Relaxed point defects in Li3PaS4 (P2/c)

Each is one defect in a periodic cell, named by the atoms that it adds and removes. Nearby atoms may have rearranged, and its site needn't be the most stable one. Unless it was free, the lattice is the bulk crystal's, which may come from another functional.

P in place of one S atom (Li18PPa6S23, charge -1), relaxed in r2SCAN:
48
Lattice="-6.4967 7.6234 -0.0119 2.2986 7.6234 -6.2664 -4.1981 -7.6234 -6.2784" pbc="T T T"
Li -2.397 0.811 -10.959
Pa -5.713 2.685 -10.977
Li -5.726 6.744 -10.98
S -4.641 0.94 -9.469
S -4.611 8.551 -9.475
S -7.857 2.946 -9.427
P -1.352 2.952 -9.42
S -4.739 4.674 -9.426
S -7.96 6.652 -9.38
Li -3.539 2.766 -7.862
Pa -0.393 4.891 -7.873
Li -3.615 6.877 -7.863
Li -6.849 8.562 -7.901
Li -3.636 10.341 -7.867
Li -3.6 -4.907 -7.842
Li -3.604 -0.759 -7.841
Li -6.888 0.892 -7.828
Pa -6.869 4.924 -7.847
S -5.894 -4.673 -6.297
S -2.522 -2.937 -6.315
S -5.777 -0.96 -6.342
S -9.093 0.931 -6.276
S -5.879 2.968 -6.285
S -5.779 6.672 -6.336
S 0.71 6.652 -6.33
S -2.51 12.28 -6.278
S -2.621 0.948 -6.213
S -2.525 4.667 -6.247
S -2.613 8.576 -6.221
S -5.87 10.562 -6.24
Li -4.706 -2.736 -4.691
Li -1.545 -0.905 -4.688
Li -4.788 0.742 -4.702
Pa -8.044 2.692 -4.705
Pa -1.525 2.693 -4.707
Li -4.795 4.886 -4.709
Li -1.501 6.721 -4.735
Li -4.784 8.384 -4.723
Li -4.789 12.522 -4.731
S -0.435 0.95 -3.188
S -3.763 -0.924 -3.093
S -3.665 2.954 -3.141
S -7.008 4.675 -3.149
S -0.53 4.665 -3.131
S -3.756 6.672 -3.095
Li -2.667 0.842 -1.573
Pa -2.676 4.929 -1.582
Li -5.953 6.852 -1.578

P in place of one S atom (Li18PPa6S23, charge +1), relaxed in r2SCAN:
48
Lattice="-6.4967 7.6234 -0.0119 2.2986 7.6234 -6.2664 -4.1981 -7.6234 -6.2784" pbc="T T T"
Pa -5.693 2.737 -11.027
Li -2.579 0.603 -10.861
Li -5.746 6.698 -10.554
S -4.625 0.976 -9.475
S -7.849 2.984 -9.482
S -1.287 2.867 -9.42
S -4.719 4.676 -9.388
S -7.948 6.654 -9.351
S -4.561 8.586 -9.314
Li -6.864 1.014 -8.263
Li -3.597 -4.698 -8.059
Li -3.436 -0.606 -7.974
Pa -0.342 4.911 -7.86
Li -3.618 2.735 -7.814
Pa -6.865 4.897 -7.811
Li -3.574 6.83 -7.781
Li -6.841 8.519 -7.825
Li -3.609 10.337 -7.787
S 0.758 6.698 -6.37
S -5.853 -4.446 -6.291
S -2.529 -3.109 -6.29
S -6.54 -0.458 -6.287
P -8.494 0.535 -6.323
S -2.489 4.673 -6.315
S -5.833 6.691 -6.324
S -2.587 12.223 -6.322
S -2.667 0.947 -6.169
S -5.773 3.033 -6.249
S -2.53 8.58 -6.247
S -5.883 10.59 -6.243
Li -4.775 4.917 -4.796
Li -1.511 6.747 -4.752
Li -4.794 8.444 -4.805
Li -4.746 12.538 -4.762
Li -1.511 -0.853 -4.676
Pa -7.881 2.624 -4.69
Pa -1.537 2.732 -4.699
Li -4.74 0.836 -4.592
Li -4.684 -2.965 -4.511
S -3.781 6.669 -3.28
S -3.758 -1.02 -3.152
S -0.431 1.029 -3.151
S -7.004 4.667 -3.155
S -3.675 2.98 -3.134
S -0.611 4.773 -3.11
Li -5.94 6.86 -1.671
Li -2.672 0.862 -1.619
Pa -2.816 5.018 -1.63

P in place of one S atom (Li18PPa6S23, charge +3), loosely relaxed in r2SCAN:
48
Lattice="-6.4967 7.6234 -0.0119 2.2986 7.6234 -6.2664 -4.1981 -7.6234 -6.2784" pbc="T T T"
Pa -5.759 2.671 -11.028
Li -2.703 0.657 -10.854
Li -6.403 5.957 -10.817
S -4.602 8.415 -9.666
S -4.655 0.971 -9.478
S -1.274 2.92 -9.469
S -4.801 4.682 -9.47
S -7.877 2.959 -9.426
S -8.054 6.681 -9.351
Li -3.765 -4.611 -8.072
Li -6.684 1.009 -8.115
Li -3.54 -0.6 -7.907
Li -3.624 2.761 -7.858
Pa -6.896 4.939 -7.853
Pa -0.384 4.96 -7.828
Li -3.6 6.703 -7.779
Li -7.03 8.508 -7.756
Li -3.567 10.403 -7.746
S -5.839 6.705 -6.352
S 0.794 6.715 -6.376
S -2.62 12.206 -6.365
S -5.892 -4.564 -6.308
S -2.59 -3.025 -6.317
S -5.827 -0.666 -6.295
S -5.852 3.025 -6.291
S -2.539 4.717 -6.316
S -2.636 8.568 -6.285
S -5.903 10.61 -6.283
S -2.612 1 -6.221
P -7.515 0.165 -5.325
Li -4.73 5.007 -4.766
Li -1.567 6.762 -4.755
Li -1.529 -0.769 -4.712
Pa -1.537 2.762 -4.717
Pa -7.915 2.875 -4.714
Li -4.824 8.451 -4.748
Li -4.959 12.505 -4.709
Li -4.779 -2.8 -4.601
Li -4.526 0.907 -4.608
S -0.445 1.066 -3.154
S -3.709 3.014 -3.171
S -3.746 -0.964 -3.114
S -6.974 4.688 -3.128
S -0.633 4.808 -3.135
S -3.828 6.772 -2.997
Li -6.087 6.732 -1.839
Li -2.664 0.904 -1.599
Pa -2.769 4.95 -1.592

P in place of one S atom (Li18PPa6S23, atomic moments summing to 0.5 μB), relaxed in r2SCAN:
48
Lattice="-6.4967 7.6234 -0.0119 2.2986 7.6234 -6.2664 -4.1981 -7.6234 -6.2784" pbc="T T T"
Pa -5.696 2.684 -10.993
Li -5.732 6.739 -10.993
Li -2.402 0.766 -10.945
S -4.636 0.936 -9.478
S -7.851 2.944 -9.447
P -1.403 2.908 -9.394
S -4.725 4.675 -9.432
S -7.952 6.656 -9.37
S -4.659 8.565 -9.448
Li -3.598 -4.913 -7.858
Li -3.607 -0.756 -7.859
Li -6.87 0.897 -7.881
Pa -6.855 4.909 -7.869
Li -3.614 10.36 -7.863
Li -3.589 2.751 -7.838
Pa -0.348 4.951 -7.841
Li -3.62 6.864 -7.848
Li -6.852 8.395 -7.809
S -5.778 -0.929 -6.361
S -5.836 -4.635 -6.263
S -2.504 -2.97 -6.296
S -9.076 0.94 -6.267
S -5.843 2.949 -6.301
S -2.496 4.677 -6.256
S -5.762 6.647 -6.339
S 0.745 6.688 -6.318
S -2.58 8.575 -6.251
S -5.882 10.556 -6.32
S -2.494 12.28 -6.292
S -2.606 0.942 -6.23
Li -4.809 -2.638 -4.814
Li -1.501 -0.901 -4.713
Li -4.756 0.764 -4.725
Pa -7.986 2.687 -4.738
Pa -1.513 2.69 -4.719
Li -4.756 4.879 -4.712
Li -1.511 6.729 -4.726
Li -4.754 8.37 -4.732
Li -4.755 12.512 -4.724
S -0.43 0.938 -3.204
S -7.005 4.669 -3.159
S -3.783 -0.988 -3.126
S -3.646 2.937 -3.142
S -0.512 4.652 -3.141
S -3.744 6.664 -3.108
Li -2.645 0.891 -1.588
Pa -2.657 4.929 -1.589
Li -5.908 6.856 -1.598

P in place of one S atom (Li18PPa6S23, charge +2, atomic moments summing to 0.5 μB), relaxed in r2SCAN:
48
Lattice="-6.4967 7.6234 -0.0119 2.2986 7.6234 -6.2664 -4.1981 -7.6234 -6.2784" pbc="T T T"
Pa -5.697 2.745 -11.033
Li -2.637 0.61 -10.838
Li -5.631 6.647 -10.424
S -4.618 0.976 -9.475
S -7.848 2.943 -9.453
S -1.275 2.869 -9.414
S -4.709 4.653 -9.363
S -7.9 6.658 -9.401
S -4.569 8.6 -9.313
Li -6.792 0.951 -8.392
Li -3.72 -4.628 -8.064
Li -3.407 -0.604 -8.004
Li -3.609 2.723 -7.806
Pa -6.877 4.881 -7.815
Pa -0.352 4.939 -7.835
Li -3.571 6.818 -7.751
Li -6.855 8.515 -7.802
Li -3.608 10.345 -7.76
S 0.79 6.716 -6.378
S -5.866 -4.427 -6.309
S -2.534 -3.158 -6.276
S -6.445 -0.464 -6.281
P -8.375 0.386 -6.34
S -2.502 4.671 -6.317
S -5.846 6.67 -6.329
S -2.587 12.239 -6.313
S -2.658 0.938 -6.176
S -5.82 2.993 -6.244
S -2.531 8.587 -6.249
S -5.884 10.605 -6.243
Li -4.758 4.906 -4.82
Li -1.513 6.744 -4.762
Li -4.804 8.454 -4.818
Li -4.753 12.537 -4.764
Li -1.515 -0.836 -4.67
Pa -1.538 2.729 -4.707
Li -4.7 0.863 -4.558
Pa -7.869 2.684 -4.621
Li -4.658 -2.963 -4.521
S -3.778 6.661 -3.313
S -3.691 2.973 -3.153
S -3.761 -1.016 -3.144
S -0.422 1.051 -3.145
S -6.994 4.695 -3.139
S -0.628 4.79 -3.121
Li -5.961 6.812 -1.768
Pa -2.841 5.002 -1.657
Li -2.667 0.875 -1.618

Zr in place of one Pa atom (Li18Pa5S24Zr, charge +1), relaxed in r2SCAN:
48
Lattice="-6.4967 7.6234 -0.0119 2.2986 7.6234 -6.2664 -4.1981 -7.6234 -6.2784" pbc="T T T"
Pa -5.697 2.644 -10.974
Li -5.695 6.226 -10.953
Li -2.441 0.738 -10.863
S -5.094 8.463 -10.125
S -4.607 0.916 -9.455
S -1.319 3.087 -9.461
S -7.836 2.902 -9.396
S -4.706 4.61 -9.386
S -7.994 6.604 -9.346
Li -3.706 -4.677 -8.042
Li -7.006 8.499 -7.876
Li -3.618 -0.8 -7.844
Li -6.735 0.881 -7.817
Li -3.614 2.745 -7.844
Pa -6.869 4.902 -7.824
Pa -0.374 4.968 -7.846
Li -3.548 10.532 -7.655
Li -3.531 6.618 -7.612
S -5.746 -1 -6.351
S -5.797 6.73 -6.37
S 0.805 6.698 -6.36
S -5.862 -4.688 -6.293
S -2.605 -2.967 -6.342
S -2.517 4.705 -6.27
S -2.641 8.594 -6.26
S -5.9 10.584 -6.304
S -2.628 0.967 -6.243
S -5.91 3.064 -6.186
S -2.505 12.269 -6.244
S -8.664 0.844 -5.549
Li -4.795 0.769 -4.826
Li -4.762 -2.719 -4.682
Li -1.529 -0.789 -4.721
Pa -1.54 2.707 -4.722
Zr -8.029 3.133 -4.713
Li -4.769 4.952 -4.732
Li -1.514 6.737 -4.711
Li -4.774 8.403 -4.709
Li -4.787 12.506 -4.721
S -0.416 1.005 -3.162
S -3.693 2.965 -3.152
S -0.556 4.704 -3.187
S -3.818 -0.886 -3.054
S -6.95 4.693 -3.089
S -3.771 6.717 -3.028
Li -6.014 6.675 -1.792
Li -2.665 0.906 -1.571
Pa -2.675 4.917 -1.577

Zr in place of one Pa atom (Li18Pa5S24Zr, charge +3), loosely relaxed in r2SCAN:
48
Lattice="-6.4967 7.6234 -0.0119 2.2986 7.6234 -6.2664 -4.1981 -7.6234 -6.2784" pbc="T T T"
Li -5.787 6.67 -11.412
Li -2.577 0.873 -11.324
Pa -5.661 2.699 -11.001
S -7.52 7.064 -9.576
S -4.571 0.938 -9.518
S -1.357 2.751 -9.531
S -7.819 3.172 -9.46
S -4.616 4.636 -9.391
S -6.504 8.83 -9.204
Li -3.617 -4.861 -7.932
Pa -0.248 4.83 -7.854
Li -6.917 0.916 -7.831
Li -3.681 2.646 -7.782
Pa -6.695 4.927 -7.837
Li -3.807 -0.657 -7.746
Li -3.455 10.496 -7.684
Li -3.339 6.577 -7.564
Li -6.817 8.419 -6.927
S -2.458 -2.82 -6.358
S 0.811 6.594 -6.379
S -5.818 -4.605 -6.277
S -5.857 -0.861 -6.291
S -9.072 1.067 -6.341
S -5.932 2.938 -6.269
S -2.414 4.613 -6.324
S -5.571 6.581 -6.294
S -2.561 8.603 -6.271
S -2.478 12.31 -6.29
S -2.559 0.934 -6.215
S -5.822 10.528 -6.201
Zr -8.126 2.887 -5.094
Li -4.891 -2.591 -4.864
Li -4.819 12.37 -4.89
Li -4.496 0.64 -4.789
Li -1.497 6.74 -4.705
Li -1.591 -0.896 -4.625
Pa -1.504 2.726 -4.648
Li -4.795 4.784 -4.585
Li -4.685 8.396 -4.645
S -0.43 0.914 -3.209
S -7.007 4.266 -3.163
S -3.752 -1.115 -3.115
S -3.66 2.911 -3.126
S -0.478 4.72 -3.129
S -3.737 6.672 -3.101
Li -2.64 0.851 -1.596
Pa -2.645 4.949 -1.59
Li -5.84 6.932 -1.604

Zr in place of one Pa atom (Li18Pa5S24Zr, charge +2, atomic moments summing to 0.6 μB), loosely relaxed in r2SCAN:
48
Lattice="-6.4967 7.6234 -0.0119 2.2986 7.6234 -6.2664 -4.1981 -7.6234 -6.2784" pbc="T T T"
Pa -5.702 2.639 -10.987
Li -5.67 6.167 -10.958
Li -2.574 0.736 -10.841
S -5.109 8.463 -10.175
S -4.616 0.91 -9.45
S -1.282 3.041 -9.468
S -7.834 2.912 -9.397
S -4.697 4.595 -9.378
S -7.948 6.633 -9.373
Li -3.706 -4.665 -8.054
Li -6.658 0.879 -7.938
Li -3.622 -0.811 -7.846
Li -3.62 2.732 -7.836
Pa -6.861 4.905 -7.836
Pa -0.386 4.968 -7.83
Li -7.085 8.495 -7.751
Li -3.522 6.612 -7.592
Li -3.544 10.534 -7.65
S -2.607 -2.928 -6.351
S -5.787 6.72 -6.376
S 0.807 6.694 -6.357
S -5.852 -4.677 -6.282
S -5.788 -0.971 -6.325
S -2.525 4.696 -6.27
S -2.637 8.593 -6.271
S -5.905 10.581 -6.306
S -2.62 0.965 -6.24
S -5.956 3.024 -6.186
S -2.508 12.267 -6.247
S -8.636 0.825 -5.5
Li -4.657 0.745 -4.846
Li -4.784 -2.739 -4.683
Li -1.512 -0.77 -4.708
Pa -1.532 2.721 -4.711
Zr -8.041 3.221 -4.724
Li -4.752 4.947 -4.721
Li -1.528 6.728 -4.711
Li -4.774 8.418 -4.708
Li -4.784 12.495 -4.734
S -0.422 1.012 -3.154
S -3.701 2.969 -3.159
S -0.554 4.72 -3.178
S -3.829 -0.91 -3.058
S -6.957 4.712 -3.094
S -3.778 6.725 -3.024
Li -6.024 6.684 -1.812
Li -2.664 0.915 -1.573
Pa -2.678 4.927 -1.576

Zr in place of one Pa atom (Li36Pa11S48Zr, charge -1), relaxed in r2SCAN:
96
Lattice="1.8995 0 12.5448 8.7954 -7.6234 -6.2545 8.7954 7.6234 -6.2545" pbc="T T T"
S 14.85 0.95 -9.425
Li 15.838 -0.766 -7.796
Li 12.618 0.847 -7.808
Pa 12.573 -2.749 -7.72
S 13.706 -0.959 -6.271
S 10.465 -2.951 -6.205
S 16.871 0.945 -6.188
S 10.375 0.959 -6.195
S 13.602 2.955 -6.246
S 10.484 4.676 -6.245
Li 8.293 -6.808 -4.675
Zr 11.466 -4.979 -4.678
Li 8.301 -2.743 -4.719
Li 11.469 -0.927 -4.678
Li 8.218 0.738 -4.68
Li 14.719 0.738 -4.674
Pa 11.468 2.699 -4.68
Li 8.205 4.916 -4.664
Li 14.637 -2.741 -4.634
S 9.363 -4.682 -3.19
S 6.066 0.943 -3.17
S 12.563 0.958 -3.161
S 5.953 -2.952 -3.132
S 12.476 -2.955 -3.149
S 9.233 -0.956 -3.082
S 9.334 2.956 -3.111
S 5.933 4.648 -3.069
S 12.453 4.674 -3.108
S 9.221 6.673 -3.06
S 15.738 -0.951 -3.036
Li 10.366 -6.694 -1.639
Li 7.101 -4.915 -1.568
Pa 3.822 -2.686 -1.558
Pa 10.366 -2.749 -1.632
Li 7.099 -0.773 -1.559
Li 13.542 -0.786 -1.555
Li 10.318 0.847 -1.546
Li 3.774 0.931 -1.456
Li 16.822 0.892 -1.534
Li 7.029 2.705 -1.52
Li 13.565 2.71 -1.541
Pa 10.322 4.934 -1.543
S 11.405 -0.991 -0.056
S 11.32 -4.707 0.004
S 8.207 -2.975 -0.03
S 4.925 -0.951 -0.041
S 17.915 -0.943 0
S 11.304 2.953 0.026
S 8.192 4.67 0.028
S 14.69 -2.942 0.056
S 8.084 0.949 0.069
S 14.568 0.945 0.087
S 1.598 1.014 0.097
S 4.776 2.937 0.09
Li 9.19 -0.909 1.541
Pa 9.179 -4.927 1.561
Li 5.938 -2.709 1.56
Li 12.419 -2.717 1.594
Li 15.648 -0.907 1.648
Li 2.665 -0.766 1.585
Li 12.418 0.684 1.594
Li 5.845 0.819 1.575
Pa 9.17 2.687 1.592
Pa 15.663 2.689 1.601
Li 12.412 4.915 1.601
Li 9.168 6.74 1.592
S 10.252 -6.664 3.104
S 7.036 -4.663 3.129
S 10.147 -2.944 3.134
S 10.267 0.94 3.103
S 3.746 1.012 3.058
S 13.513 -4.703 3.188
S 13.433 -0.99 3.247
S 6.923 -0.942 3.191
S 7.047 2.949 3.175
S 13.531 2.956 3.164
S 10.158 4.661 3.164
Pa 8.015 -2.689 4.701
Li 11.296 -0.787 4.746
Li 4.752 -0.686 4.666
Li 8.013 0.892 4.727
Li 4.744 2.732 4.654
Li 11.277 2.71 4.724
Pa 8.03 4.933 4.74
Li 11.297 -4.888 4.793
Li 11.29 6.94 4.778
S 9.099 -0.952 6.228
S 2.623 -0.945 6.221
S 8.99 -4.675 6.27
S 5.888 -2.958 6.28
S 5.785 0.961 6.339
S 9.003 2.958 6.313
Li 6.884 -0.885 7.844
Li 3.624 0.767 7.85
Pa 6.86 2.698 7.883
S 4.621 -0.942 9.481

Sc in place of one Pa atom (Li18Pa5S24Sc, charge -2), loosely relaxed in r2SCAN:
48
Lattice="-6.4967 7.6234 -0.0119 2.2986 7.6234 -6.2664 -4.1981 -7.6234 -6.2784" pbc="T T T"
Li -2.33 0.788 -10.989
Pa -5.713 2.688 -10.966
Li -5.76 6.952 -10.938
S -4.613 0.93 -9.488
S -4.647 8.632 -9.487
S -7.874 2.919 -9.413
S -1.341 2.95 -9.448
S -4.758 4.633 -9.38
S -7.957 6.624 -9.348
Li -3.671 6.963 -7.956
Li -6.745 8.52 -8.02
Li -3.668 10.34 -7.962
Pa -0.343 4.865 -7.934
Li -3.566 -0.81 -7.803
Li -3.617 2.726 -7.843
Pa -6.896 4.863 -7.767
Li -3.56 -4.913 -7.729
Li -7.002 0.939 -7.665
S -5.897 -4.656 -6.293
S -2.528 -2.933 -6.267
S -5.775 -0.958 -6.333
S -2.47 4.637 -6.292
S 0.709 6.635 -6.346
S -5.765 6.661 -6.328
S -5.842 10.552 -6.282
S -2.514 12.278 -6.274
S -9.11 1.003 -6.202
S -2.618 0.958 -6.22
S -5.909 2.95 -6.243
S -2.602 8.575 -6.226
Li -1.479 6.721 -4.767
Li -4.671 -2.775 -4.733
Li -1.534 -0.939 -4.708
Li -4.915 0.831 -4.687
Sc -8.023 2.686 -4.717
Pa -1.51 2.686 -4.741
Li -4.891 4.85 -4.686
Li -4.772 8.36 -4.721
Li -4.766 12.526 -4.716
S -0.435 0.969 -3.192
S -7.02 4.689 -3.177
S -3.762 -0.95 -3.118
S -3.636 2.964 -3.145
S -0.545 4.673 -3.146
S -3.754 6.67 -3.081
Li -2.671 0.827 -1.577
Pa -2.682 4.947 -1.558
Li -5.92 6.947 -1.502

Sc in place of one Pa atom (Li18Pa5S24Sc), relaxed in r2SCAN:
48
Lattice="-6.4967 7.6234 -0.0119 2.2986 7.6234 -6.2664 -4.1981 -7.6234 -6.2784" pbc="T T T"
Pa -5.699 2.646 -10.967
Li -5.731 6.258 -10.922
Li -2.377 0.755 -10.846
S -5.091 8.471 -10.118
S -4.609 0.909 -9.463
S -7.845 2.889 -9.401
S -1.339 3.065 -9.43
S -4.726 4.607 -9.39
S -7.998 6.578 -9.341
Li -3.681 -4.641 -8.002
Pa -0.362 4.948 -7.889
Li -6.976 8.509 -7.948
Li -3.581 -0.841 -7.812
Li -3.614 2.758 -7.845
Pa -6.886 4.876 -7.789
Li -6.758 0.915 -7.743
Li -3.574 10.572 -7.692
Li -3.535 6.607 -7.626
S -5.735 -1.008 -6.354
S -5.785 6.73 -6.373
S 0.79 6.693 -6.366
S -5.867 -4.688 -6.296
S -2.596 -2.926 -6.328
S -2.501 4.709 -6.264
S -2.644 8.602 -6.27
S -5.887 10.582 -6.294
S -2.62 0.972 -6.238
S -5.889 3.041 -6.217
S -2.503 12.271 -6.241
S -8.659 0.847 -5.549
Li -4.856 0.806 -4.835
Li -4.712 -2.742 -4.691
Li -1.532 -0.84 -4.728
Pa -1.535 2.708 -4.722
Sc -8.028 3.114 -4.71
Li -4.82 4.926 -4.73
Li -1.492 6.731 -4.737
Li -4.776 8.399 -4.713
Li -4.79 12.513 -4.724
S -0.412 1.019 -3.154
S -3.688 2.968 -3.15
S -0.556 4.707 -3.184
S -3.831 -0.883 -3.06
S -6.959 4.733 -3.105
S -3.767 6.722 -3.025
Li -6.04 6.654 -1.807
Li -2.669 0.891 -1.574
Pa -2.676 4.923 -1.577

Sc in place of one Pa atom (Li18Pa5S24Sc, charge +2), loosely relaxed in r2SCAN:
48
Lattice="-6.4967 7.6234 -0.0119 2.2986 7.6234 -6.2664 -4.1981 -7.6234 -6.2784" pbc="T T T"
Pa -5.664 2.663 -11.036
Li -5.525 6.311 -10.976
S -7.201 9.207 -10.77
Li -2.814 0.226 -10.733
S -5.488 8.593 -9.828
S -1.492 3.113 -9.624
S -4.638 0.906 -9.459
S -7.808 2.854 -9.468
S -4.674 4.602 -9.43
S -8.051 6.46 -9.307
Li -3.671 -4.617 -8.049
Li -6.614 0.877 -8.009
Pa -6.825 4.802 -7.859
Pa -0.289 4.984 -7.873
Li -3.587 -0.887 -7.771
Li -3.682 2.661 -7.816
Li -3.542 10.561 -7.693
Li -3.491 6.6 -7.609
Li -6.963 8.272 -7.649
S -5.847 -4.65 -6.367
S -2.453 4.683 -6.35
S -5.728 6.603 -6.352
S 0.854 6.704 -6.414
S -5.876 10.57 -6.397
S -2.501 -2.983 -6.342
S -5.843 -0.915 -6.322
S -2.553 0.94 -6.265
S -5.842 2.853 -6.286
S -2.601 8.606 -6.32
S -2.474 12.327 -6.254
Li -4.71 -2.666 -4.899
Li -4.607 0.768 -4.912
Li -1.431 -0.822 -4.765
Pa -1.495 2.727 -4.752
Sc -7.69 3.253 -4.763
Li -4.733 8.408 -4.76
Li -4.675 4.921 -4.736
Li -1.632 6.734 -4.699
Li -4.715 12.394 -4.748
S -0.381 1.04 -3.192
S -3.671 2.974 -3.211
S -0.552 4.733 -3.218
S -3.804 -0.94 -3.084
S -6.886 4.797 -3.085
S -3.75 6.736 -3.078
Li -5.991 6.749 -1.878
Li -2.657 0.945 -1.625
Pa -2.672 4.943 -1.612

Sc in place of one Pa atom (Li18Pa5S24Sc, charge -1, atomic moments summing to 0.6 μB), loosely relaxed in r2SCAN:
48
Lattice="-6.4967 7.6234 -0.0119 2.2986 7.6234 -6.2664 -4.1981 -7.6234 -6.2784" pbc="T T T"
Pa -5.714 2.652 -10.951
Li -5.778 6.719 -10.96
Li -2.348 0.805 -10.908
S -4.602 0.912 -9.487
S -4.695 8.624 -9.549
S -7.862 2.92 -9.405
S -1.338 2.957 -9.446
S -4.745 4.622 -9.386
S -7.924 6.625 -9.344
Li -3.67 6.931 -7.956
Li -6.786 8.542 -7.964
Pa -0.338 4.884 -7.929
Li -3.657 10.414 -7.87
Li -3.573 -4.854 -7.786
Li -3.563 -0.818 -7.797
Li -3.601 2.727 -7.844
Pa -6.884 4.865 -7.758
Li -6.972 0.921 -7.704
S -5.879 -4.673 -6.282
S -2.54 -2.936 -6.273
S -5.8 -0.959 -6.318
S -2.466 4.642 -6.284
S 0.73 6.632 -6.346
S -5.761 6.659 -6.319
S -2.615 8.579 -6.256
S -5.852 10.556 -6.282
S -2.496 12.27 -6.254
S -2.603 0.949 -6.216
S -5.915 2.949 -6.228
S -9.076 0.996 -6.137
Li -1.468 6.708 -4.771
Li -4.672 -2.773 -4.723
Li -1.529 -0.93 -4.708
Li -4.878 0.845 -4.74
Pa -1.503 2.677 -4.715
Sc -8.03 2.79 -4.717
Li -4.868 4.842 -4.675
Li -4.766 8.361 -4.717
Li -4.763 12.509 -4.731
S -0.407 0.963 -3.159
S -6.992 4.668 -3.16
S -3.764 -0.945 -3.11
S -3.651 2.947 -3.136
S -0.53 4.67 -3.148
S -3.757 6.673 -3.07
Li -2.658 0.835 -1.578
Pa -2.664 4.941 -1.578
Li -5.899 6.9 -1.508

Sc in place of one Pa atom (Li18Pa5S24Sc, charge +1, atomic moments summing to 0.6 μB), loosely relaxed in r2SCAN:
48
Lattice="-6.4967 7.6234 -0.0119 2.2986 7.6234 -6.2664 -4.1981 -7.6234 -6.2784" pbc="T T T"
Pa -5.709 2.646 -10.977
Li -5.704 6.19 -10.924
Li -2.543 0.754 -10.803
S -5.098 8.471 -10.164
S -4.619 0.902 -9.455
S -7.846 2.895 -9.406
S -1.304 3.022 -9.435
S -4.712 4.592 -9.382
S -7.955 6.606 -9.366
Li -3.686 -4.627 -8.023
Li -6.632 0.916 -7.899
Pa -0.369 4.944 -7.878
Li -3.586 -0.859 -7.814
Li -3.613 2.752 -7.842
Pa -6.877 4.875 -7.806
Li -7.097 8.511 -7.791
Li -3.57 10.576 -7.683
Li -3.523 6.601 -7.601
S -5.78 6.721 -6.376
S 0.792 6.691 -6.363
S -5.864 -4.676 -6.285
S -2.6 -2.905 -6.345
S -5.776 -0.979 -6.332
S -2.506 4.701 -6.269
S -2.641 8.604 -6.281
S -5.893 10.577 -6.293
S -2.613 0.972 -6.238
S -5.936 3.004 -6.213
S -2.508 12.275 -6.246
S -8.632 0.824 -5.479
Li -4.684 0.775 -4.873
Li -4.729 -2.758 -4.699
Li -1.521 -0.826 -4.714
Pa -1.528 2.729 -4.706
Sc -8.039 3.191 -4.715
Li -4.805 4.922 -4.71
Li -1.502 6.724 -4.744
Li -4.778 8.415 -4.715
Li -4.786 12.506 -4.736
S -3.696 2.973 -3.159
S -0.555 4.729 -3.178
S -3.84 -0.904 -3.067
S -0.419 1.027 -3.147
S -6.962 4.742 -3.105
S -3.776 6.738 -3.016
Li -6.053 6.666 -1.832
Li -2.669 0.897 -1.575
Pa -2.679 4.932 -1.583

W in place of one Pa atom (Li18Pa5S24W, charge +1), loosely relaxed in r2SCAN:
48
Lattice="-6.4967 7.6234 -0.0119 2.2986 7.6234 -6.2664 -4.1981 -7.6234 -6.2784" pbc="T T T"
Pa -5.732 2.71 -10.956
Li -2.55 0.705 -10.9
Li -5.741 6.605 -10.919
S -1.192 2.95 -9.638
S -4.723 8.789 -9.599
S -4.621 0.935 -9.462
S -7.863 2.901 -9.358
S -4.762 4.623 -9.316
S -7.915 6.656 -9.347
Pa -0.296 4.892 -7.965
Li -3.667 -4.721 -7.887
Li -3.632 -0.756 -7.851
Li -6.737 0.869 -7.927
Li -3.609 2.691 -7.858
Li -3.578 10.492 -7.796
Pa -6.941 4.874 -7.747
Li -7.001 8.448 -7.742
Li -3.515 6.648 -7.649
S -2.465 4.646 -6.371
S 0.788 6.645 -6.408
S -5.876 10.54 -6.353
S -5.883 -4.646 -6.26
S -5.84 -0.915 -6.301
S -5.773 6.661 -6.322
S -2.507 -3.005 -6.166
S -2.618 0.965 -6.246
S -2.605 8.602 -6.231
S -2.516 12.317 -6.245
S -9.036 1.173 -6.099
S -6.052 2.936 -6.051
Li -4.717 -2.706 -4.785
Li -4.678 0.766 -4.787
Li -1.483 6.743 -4.766
Li -1.534 -0.898 -4.723
W -8.02 2.566 -4.716
Pa -1.504 2.73 -4.735
Li -4.777 8.397 -4.725
Li -4.766 12.536 -4.731
Li -4.825 4.921 -4.64
S -7.043 4.61 -3.292
S -0.434 1.003 -3.193
S -3.662 2.986 -3.17
S -0.542 4.716 -3.153
S -3.803 -0.944 -3.095
S -3.788 6.707 -3.045
Li -5.987 6.814 -1.743
Li -2.671 0.876 -1.585
Pa -2.681 4.94 -1.561

W in place of one Pa atom (Li18Pa5S24W, charge -1, atomic moments summing to 1.7 μB), loosely relaxed in r2SCAN:
48
Lattice="-6.4967 7.6234 -0.0119 2.2986 7.6234 -6.2664 -4.1981 -7.6234 -6.2784" pbc="T T T"
Pa -5.725 2.685 -10.955
Li -2.37 0.79 -10.936
Li -5.781 6.966 -10.944
S -4.599 0.903 -9.511
S -1.292 2.893 -9.531
S -4.724 8.794 -9.548
S -7.877 2.896 -9.402
S -4.756 4.584 -9.322
S -7.923 6.596 -9.321
Pa -0.314 4.82 -8.01
Li -3.6 -0.759 -7.852
Li -3.605 2.671 -7.88
Li -6.82 8.464 -7.918
Li -3.597 10.375 -7.88
Li -3.64 -4.819 -7.788
Li -6.985 0.933 -7.691
Pa -6.922 4.805 -7.713
Li -3.559 6.689 -7.742
S -2.459 4.647 -6.36
S 0.765 6.604 -6.432
S -5.899 -4.648 -6.275
S -5.827 -0.938 -6.304
S -5.754 6.642 -6.331
S -5.854 10.546 -6.309
S -2.525 12.28 -6.264
S -2.537 -2.976 -6.158
S -2.609 0.955 -6.231
S -5.971 2.88 -6.155
S -2.594 8.566 -6.236
S -9.071 1.175 -6.139
Li -1.378 6.726 -4.831
Li -4.729 -2.757 -4.734
Li -1.542 -0.886 -4.731
Li -4.872 0.841 -4.712
Pa -1.509 2.72 -4.741
W -8.018 2.752 -4.696
Li -4.831 4.87 -4.69
Li -4.774 8.366 -4.726
Li -4.745 12.53 -4.731
S -7.03 4.655 -3.344
S -0.444 0.984 -3.192
S -3.655 2.982 -3.168
S -3.8 -0.965 -3.109
S -0.539 4.696 -3.144
S -3.81 6.698 -3.034
Li -2.676 0.804 -1.591
Pa -2.692 4.94 -1.565
Li -5.901 7.021 -1.531
